Relaxed crystal structures

TaVWCrAgAl (P4/nmm), relaxed in r2SCAN:
{"group": "P4/nmm", "origin": 2, "cell": {"a": 3.101, "c": 19.082}, "sites": [["Ta", "2c", 0.25, 0.25, 0.1232], ["V", "2c", 0.25, 0.25, 0.7926], ["W", "2c", 0.25, 0.25, 0.2802], ["Cr", "2c", 0.25, 0.25, 0.9636], ["Ag", "2c", 0.25, 0.25, 0.4501], ["Al", "2c", 0.25, 0.25, 0.6367]]}

TaVWCrAgAl (P4mm), relaxed in r2SCAN:
{"group": "P4mm", "cell": {"a": 3.153, "c": 37.763}, "sites": [["Ag", "1a", 0, 0, 0], ["Ag", "1b", 0.5, 0.5, 0.0478], ["Ag", "1a", 0, 0, 0.0949], ["Ag", "1b", 0.5, 0.5, 0.1413], ["Ta", "1a", 0, 0, 0.1912], ["W", "1b", 0.5, 0.5, 0.2327], ["Ta", "1a", 0, 0, 0.2766], ["W", "1b", 0.5, 0.5, 0.3206], ["Ta", "1a", 0, 0, 0.364], ["W", "1b", 0.5, 0.5, 0.4078], ["Ta", "1a", 0, 0, 0.4512], ["W", "1b", 0.5, 0.5, 0.4955], ["V", "1a", 0, 0, 0.5344], ["V", "1b", 0.5, 0.5, 0.573], ["V", "1a", 0, 0, 0.6092], ["V", "1b", 0.5, 0.5, 0.6481], ["Cr", "1a", 0, 0, 0.6815], ["Al", "1b", 0.5, 0.5, 0.7197], ["Cr", "1a", 0, 0, 0.7609], ["Al", "1b", 0.5, 0.5, 0.7998], ["Cr", "1a", 0, 0, 0.8399], ["Al", "1b", 0.5, 0.5, 0.8795], ["Cr", "1a", 0, 0, 0.9182], ["Al", "1b", 0.5, 0.5, 0.9598]]}

TaVWCrAgAl (P4mm), relaxed in r2SCAN:
{"group": "P4mm", "cell": {"a": 4.452, "c": 57.603}, "sites": [["Ag", "2c", 0.5, 0, 0], ["Ag", "1a", 0, 0, 0.0306], ["Ag", "1b", 0.5, 0.5, 0.0306], ["Ag", "2c", 0.5, 0, 0.0613], ["Ag", "1a", 0, 0, 0.0918], ["Ag", "1b", 0.5, 0.5, 0.0918], ["Ag", "2c", 0.5, 0, 0.1227], ["Ag", "1a", 0, 0, 0.1534], ["Ag", "1b", 0.5, 0.5, 0.1534], ["Ta", "2c", 0.5, 0, 0.1858], ["W", "1a", 0, 0, 0.2147], ["W", "1b", 0.5, 0.5, 0.2147], ["W", "2c", 0.5, 0, 0.2416], ["Ta", "1a", 0, 0, 0.2709], ["Ta", "1b", 0.5, 0.5, 0.2709], ["W", "2c", 0.5, 0, 0.2997], ["W", "1a", 0, 0, 0.3266], ["W", "1b", 0.5, 0.5, 0.3266], ["Ta", "2c", 0.5, 0, 0.3559], ["W", "1a", 0, 0, 0.3846], ["W", "1b", 0.5, 0.5, 0.3849], ["W", "2c", 0.5, 0, 0.4112], ["Ta", "1a", 0, 0, 0.4404], ["Al", "1b", 0.5, 0.5, 0.44], ["V", "2c", 0.5, 0, 0.4679], ["Al", "1a", 0, 0, 0.4948], ["Ta", "1b", 0.5, 0.5, 0.4948], ["V", "2c", 0.5, 0, 0.522], ["Ta", "1a", 0, 0, 0.5491], ["Al", "1b", 0.5, 0.5, 0.5491], ["V", "2c", 0.5, 0, 0.5763], ["Al", "1a", 0, 0, 0.6034], ["Ta", "1b", 0.5, 0.5, 0.6035], ["V", "2c", 0.5, 0, 0.6306], ["Ta", "1a", 0, 0, 0.6578], ["Al", "1b", 0.5, 0.5, 0.6577], ["V", "2c", 0.5, 0, 0.6848], ["Al", "1a", 0, 0, 0.7117], ["Ta", "1b", 0.5, 0.5, 0.7123], ["V", "2c", 0.5, 0, 0.739], ["Al", "1a", 0, 0, 0.7652], ["Al", "1b", 0.5, 0.5, 0.7648], ["Cr", "2c", 0.5, 0, 0.7918], ["Al", "1a", 0, 0, 0.8174], ["Al", "1b", 0.5, 0.5, 0.8174], ["Cr", "2c", 0.5, 0, 0.8433], ["Al", "1a", 0, 0, 0.8696], ["Al", "1b", 0.5, 0.5, 0.8696], ["Cr", "2c", 0.5, 0, 0.8959], ["Cr", "1a", 0, 0, 0.9197], ["Cr", "1b", 0.5, 0.5, 0.9197], ["Cr", "2c", 0.5, 0, 0.9465], ["Cr", "1a", 0, 0, 0.9703], ["Cr", "1b", 0.5, 0.5, 0.9703]]}

TaCr2Al (Fm-3m), relaxed in r2SCAN:
{"group": "Fm-3m", "cell": {"a": 6.14}, "sites": [["Al", "4a", 0, 0, 0], ["Ta", "4b", 0.5, 0.5, 0.5], ["Cr", "8c", 0.25, 0.25, 0.25]]}

TaVWCrAgAl (P3m1), relaxed in r2SCAN:
{"group": "P3m1", "cell": {"a": 4.446, "c": 71.794}, "sites": [["Ag", "1a", 0, 0, 0], ["Ag", "1b", "1/3", "2/3", 0.0146], ["Ag", "1c", "2/3", "1/3", 0.0282], ["Ag", "1a", 0, 0, 0.0418], ["Ag", "1b", "1/3", "2/3", 0.0554], ["Ag", "1c", "2/3", "1/3", 0.069], ["Ag", "1a", 0, 0, 0.0826], ["Ag", "1b", "1/3", "2/3", 0.0963], ["Ag", "1c", "2/3", "1/3", 0.1098], ["Ag", "1a", 0, 0, 0.1233], ["Ag", "1b", "1/3", "2/3", 0.1374], ["Ag", "1c", "2/3", "1/3", 0.1503], ["Ag", "1a", 0, 0, 0.1646], ["Al", "1b", "1/3", "2/3", 0.1776], ["V", "1c", "2/3", "1/3", 0.1904], ["Ta", "1a", 0, 0, 0.2029], ["V", "1b", "1/3", "2/3", 0.2152], ["Al", "1c", "2/3", "1/3", 0.228], ["V", "1a", 0, 0, 0.2409], ["Ta", "1b", "1/3", "2/3", 0.2533], ["V", "1c", "2/3", "1/3", 0.2658], ["Al", "1a", 0, 0, 0.2786], ["V", "1b", "1/3", "2/3", 0.2911], ["Ta", "1c", "2/3", "1/3", 0.3037], ["V", "1a", 0, 0, 0.3163], ["Al", "1b", "1/3", "2/3", 0.329], ["V", "1c", "2/3", "1/3", 0.3415], ["Ta", "1a", 0, 0, 0.3542], ["V", "1b", "1/3", "2/3", 0.3667], ["Al", "1c", "2/3", "1/3", 0.3794], ["V", "1a", 0, 0, 0.392], ["Ta", "1b", "1/3", "2/3", 0.4047], ["V", "1c", "2/3", "1/3", 0.4172], ["Al", "1a", 0, 0, 0.4297], ["V", "1b", "1/3", "2/3", 0.4425], ["Ta", "1c", "2/3", "1/3", 0.4552], ["V", "1a", 0, 0, 0.4672], ["Al", "1b", "1/3", "2/3", 0.4805], ["V", "1c", "2/3", "1/3", 0.4933], ["Ta", "1a", 0, 0, 0.5052], ["W", "1b", "1/3", "2/3", 0.5192], ["W", "1c", "2/3", "1/3", 0.5323], ["W", "1a", 0, 0, 0.5448], ["Ta", "1b", "1/3", "2/3", 0.5587], ["W", "1c", "2/3", "1/3", 0.5717], ["Ta", "1a", 0, 0, 0.585], ["W", "1b", "1/3", "2/3", 0.5986], ["W", "1c", "2/3", "1/3", 0.6115], ["W", "1a", 0, 0, 0.6245], ["Ta", "1b", "1/3", "2/3", 0.6379], ["W", "1c", "2/3", "1/3", 0.6512], ["Ta", "1a", 0, 0, 0.6643], ["W", "1b", "1/3", "2/3", 0.6779], ["W", "1c", "2/3", "1/3", 0.6908], ["W", "1a", 0, 0, 0.7038], ["Ta", "1b", "1/3", "2/3", 0.7174], ["W", "1c", "2/3", "1/3", 0.7304], ["Ta", "1a", 0, 0, 0.7435], ["W", "1b", "1/3", "2/3", 0.7572], ["Cr", "1c", "2/3", "1/3", 0.7689], ["Cr", "1a", 0, 0, 0.7814], ["Cr", "1b", "1/3", "2/3", 0.7936], ["Cr", "1c", "2/3", "1/3", 0.8047], ["Al", "1a", 0, 0, 0.8175], ["Cr", "1b", "1/3", "2/3", 0.8295], ["Cr", "1c", "2/3", "1/3", 0.8402], ["Cr", "1a", 0, 0, 0.854], ["Cr", "1b", "1/3", "2/3", 0.8645], ["Al", "1c", "2/3", "1/3", 0.8766], ["Cr", "1a", 0, 0, 0.8887], ["Cr", "1b", "1/3", "2/3", 0.9005], ["Al", "1c", "2/3", "1/3", 0.9135], ["Cr", "1a", 0, 0, 0.9274], ["Al", "1b", "1/3", "2/3", 0.9382], ["Cr", "1c", "2/3", "1/3", 0.9514], ["Al", "1a", 0, 0, 0.9637], ["Cr", "1b", "1/3", "2/3", 0.9749], ["Al", "1c", "2/3", "1/3", 0.9894]]}

TaV2Al (P4/mmm), relaxed in r2SCAN:
{"group": "P4/mmm", "cell": {"a": 3.202, "c": 6.082}, "sites": [["Al", "1a", 0, 0, 0], ["Ta", "1b", 0, 0, 0.5], ["V", "2h", 0.5, 0.5, 0.2535]]}

TaVWCrAgAl (Amm2), relaxed in r2SCAN:
{"group": "Amm2", "cell": {"a": 3.188, "b": 4.408, "c": 173.579}, "sites": [["Ag", "2a", 0, 0, 0.0031], ["Ag", "2b", 0.5, 0, 0.5], ["Ag", "2a", 0, 0, 0.5139], ["Ag", "2b", 0.5, 0, 0.0172], ["Ag", "2a", 0, 0, 0.0313], ["Ag", "2b", 0.5, 0, 0.5279], ["Ag", "2a", 0, 0, 0.5419], ["Ag", "2b", 0.5, 0, 0.0452], ["Ag", "2a", 0, 0, 0.0591], ["Ag", "2b", 0.5, 0, 0.556], ["Ag", "2a", 0, 0, 0.5701], ["Ag", "2b", 0.5, 0, 0.0731], ["Al", "2a", 0, 0, 0.0856], ["V", "2b", 0.5, 0, 0.5843], ["Ta", "2a", 0, 0, 0.5968], ["V", "2b", 0.5, 0, 0.0977], ["Al", "2a", 0, 0, 0.11], ["V", "2b", 0.5, 0, 0.6093], ["Ta", "2a", 0, 0, 0.6221], ["V", "2b", 0.5, 0, 0.1224], ["Al", "2a", 0, 0, 0.1347], ["V", "2b", 0.5, 0, 0.6345], ["Ta", "2a", 0, 0, 0.6471], ["V", "2b", 0.5, 0, 0.1472], ["Al", "2a", 0, 0, 0.1596], ["V", "2b", 0.5, 0, 0.6595], ["Ta", "2a", 0, 0, 0.672], ["V", "2b", 0.5, 0, 0.172], ["Al", "2a", 0, 0, 0.1845], ["V", "2b", 0.5, 0, 0.6845], ["Ta", "2a", 0, 0, 0.6969], ["V", "2b", 0.5, 0, 0.1969], ["Al", "2a", 0, 0, 0.2094], ["V", "2b", 0.5, 0, 0.7093], ["Ta", "2a", 0, 0, 0.7217], ["V", "2b", 0.5, 0, 0.2218], ["Al", "2a", 0, 0, 0.2343], ["V", "2b", 0.5, 0, 0.734], ["Ta", "2a", 0, 0, 0.7467], ["W", "2b", 0.5, 0, 0.247], ["Ta", "2a", 0, 0, 0.2603], ["W", "2b", 0.5, 0, 0.7604], ["W", "2a", 0, 0, 0.7736], ["W", "2b", 0.5, 0, 0.2736], ["Ta", "2a", 0, 0, 0.2869], ["W", "2b", 0.5, 0, 0.7867], ["Ta", "2a", 0, 0, 0.8002], ["W", "2b", 0.5, 0, 0.3004], ["W", "2a", 0, 0, 0.3135], ["W", "2b", 0.5, 0, 0.8135], ["Ta", "2a", 0, 0, 0.8268], ["W", "2b", 0.5, 0, 0.3266], ["Ta", "2a", 0, 0, 0.3402], ["W", "2b", 0.5, 0, 0.8402], ["Ta", "2a", 0, 0, 0.8536], ["W", "2b", 0.5, 0, 0.3538], ["W", "2a", 0, 0, 0.3667], ["W", "2b", 0.5, 0, 0.867], ["Cr", "2a", 0, 0, 0.8792], ["Cr", "2b", 0.5, 0, 0.3793], ["Cr", "2a", 0, 0, 0.3913], ["Cr", "2b", 0.5, 0, 0.891], ["Al", "2a", 0, 0, 0.9032], ["Cr", "2b", 0.5, 0, 0.4032], ["Cr", "2a", 0, 0, 0.415], ["Cr", "2b", 0.5, 0, 0.9154], ["Cr", "2a", 0, 0, 0.9274], ["Cr", "2b", 0.5, 0, 0.4269], ["Al", "2a", 0, 0, 0.439], ["Cr", "2b", 0.5, 0, 0.939], ["Al", "2a", 0, 0, 0.9514], ["Cr", "2b", 0.5, 0, 0.4512], ["Al", "2a", 0, 0, 0.4634], ["Cr", "2b", 0.5, 0, 0.9634], ["Al", "2a", 0, 0, 0.9756], ["Cr", "2b", 0.5, 0, 0.4755], ["Al", "2a", 0, 0, 0.4876], ["Ag", "2b", 0.5, 0, 0.9884]]}
